Relaxed point defects in Al2BeO4 (Pnma)

Each is one defect in a periodic cell, named by the atoms that it adds and removes. Nearby atoms may have rearranged, and its site needn't be the most stable one. Unless it was free, the lattice is the bulk crystal's, which may come from another functional.

One O vacancy (Al32Be16O63), relaxed in HSE06:
111
Lattice="0 -5.4661 -8.8325 0 0 -17.6649 9.3906 0 -8.8325" pbc="T T T"
O 6.226 -5.378 -29.839
O 8.767 -4.1 -29.782
Al 4.692 -5.465 -28.703
Al 7.253 -4.1 -28.688
O 5.542 -4.1 -27.763
O 7.86 -2.647 -27.637
Al 0.002 -5.463 -26.483
Al 2.55 -4.1 -26.498
Be 5.563 -4.1 -26.198
O 8.542 -1.369 -25.558
O 6.229 -5.379 -25.425
O 4.071 -4.1 -25.43
O 8.767 -4.1 -25.358
O 6.229 -2.82 -25.425
O 1.523 -5.368 -25.329
Be 0.847 -4.1 -24.493
Al 7.257 -4.1 -24.268
Al 4.699 -2.733 -24.289
Be 8.519 -1.372 -23.995
O 5.547 -4.1 -23.347
O 3.162 -2.65 -23.155
O 7.86 -2.648 -23.216
O 7.846 -0.092 -23.226
O 5.32 -1.367 -23.144
Be 3.829 -1.366 -22.379
Al 0.016 -5.428 -22.133
Al 2.565 -4.1 -22.1
Al 0.016 -2.771 -22.133
Al 6.839 -1.363 -22.057
Be 5.57 -4.1 -21.782
O 8.553 -1.351 -21.15
O 1.537 -5.369 -20.975
O 6.232 -5.381 -21.006
O 4.076 -4.1 -21.018
O 1.537 -2.83 -20.975
O 6.232 -2.819 -21.006
O 8.768 -4.1 -20.934
O 3.846 -1.365 -20.815
Be 0.861 -4.1 -20.188
Al 4.699 -2.732 -19.874
Al 2.138 -1.365 -19.897
Al 7.258 -4.1 -19.848
Be 8.53 -1.364 -19.583
O 5.545 -4.1 -18.931
O 7.863 -2.645 -18.799
O 0.63 -1.366 -18.809
O 7.86 -0.086 -18.804
O 3.162 -2.646 -18.744
O 5.32 -1.366 -18.73
O 3.159 -0.087 -18.731
O 0.849 -4.1 -18.619
Be 3.826 -1.366 -17.964
Al 0.001 -5.465 -17.671
Al 2.557 -4.1 -17.691
Al 0.001 -2.734 -17.671
Al 6.834 -1.367 -17.647
Be 5.56 -4.1 -17.367
O 8.542 -1.364 -16.726
O 6.225 -5.379 -16.594
O 4.067 -4.1 -16.603
O 6.225 -2.82 -16.594
O 1.533 -5.379 -16.535
O 8.764 -4.1 -16.503
O 1.533 -2.821 -16.535
O 3.845 -1.365 -16.399
Be 0.867 -4.1 -15.757
Al 4.694 -2.732 -15.458
Al 2.137 -1.366 -15.479
Al 4.699 0 -15.457
Al 7.25 -4.1 -15.435
Be 8.519 -1.361 -15.162
O 5.539 -4.1 -14.515
O 7.846 -2.641 -14.393
O 0.625 -1.364 -14.402
O 7.86 -0.085 -14.383
O 3.161 -2.644 -14.323
O 5.32 -1.366 -14.311
O 3.162 -0.083 -14.322
O 0.848 -4.1 -14.19
Be 3.829 -1.367 -13.547
Al 2.556 -4.1 -13.271
Al 0 -2.727 -13.245
Al 6.839 -1.371 -13.224
Be 5.559 -4.1 -12.95
O 8.553 -1.382 -12.317
O 4.067 -4.1 -12.183
O 6.226 -2.822 -12.174
O 1.533 -5.379 -12.113
O 1.533 -2.82 -12.113
O 3.846 -1.368 -11.982
Be 0.867 -4.1 -11.333
Al 2.138 -1.368 -11.065
Al 4.692 -2.735 -11.038
Al 4.699 -0.001 -11.042
Be 8.53 -1.369 -10.75
O 0.63 -1.367 -9.976
O 7.863 -0.088 -9.966
O 3.159 -2.647 -9.899
O 5.32 -1.367 -9.897
O 3.162 -0.087 -9.912
O 0.849 -4.1 -9.763
Be 3.826 -1.367 -9.132
Al 0.002 -2.736 -8.818
Al 6.834 -1.366 -8.814
O 1.523 -2.832 -7.664
O 3.845 -1.368 -7.566
Al 2.137 -1.367 -6.647
Al 4.694 -0.001 -6.626
O 0.625 -1.369 -5.57
O 3.161 -0.089 -5.49
Al 0 -0.006 -4.413
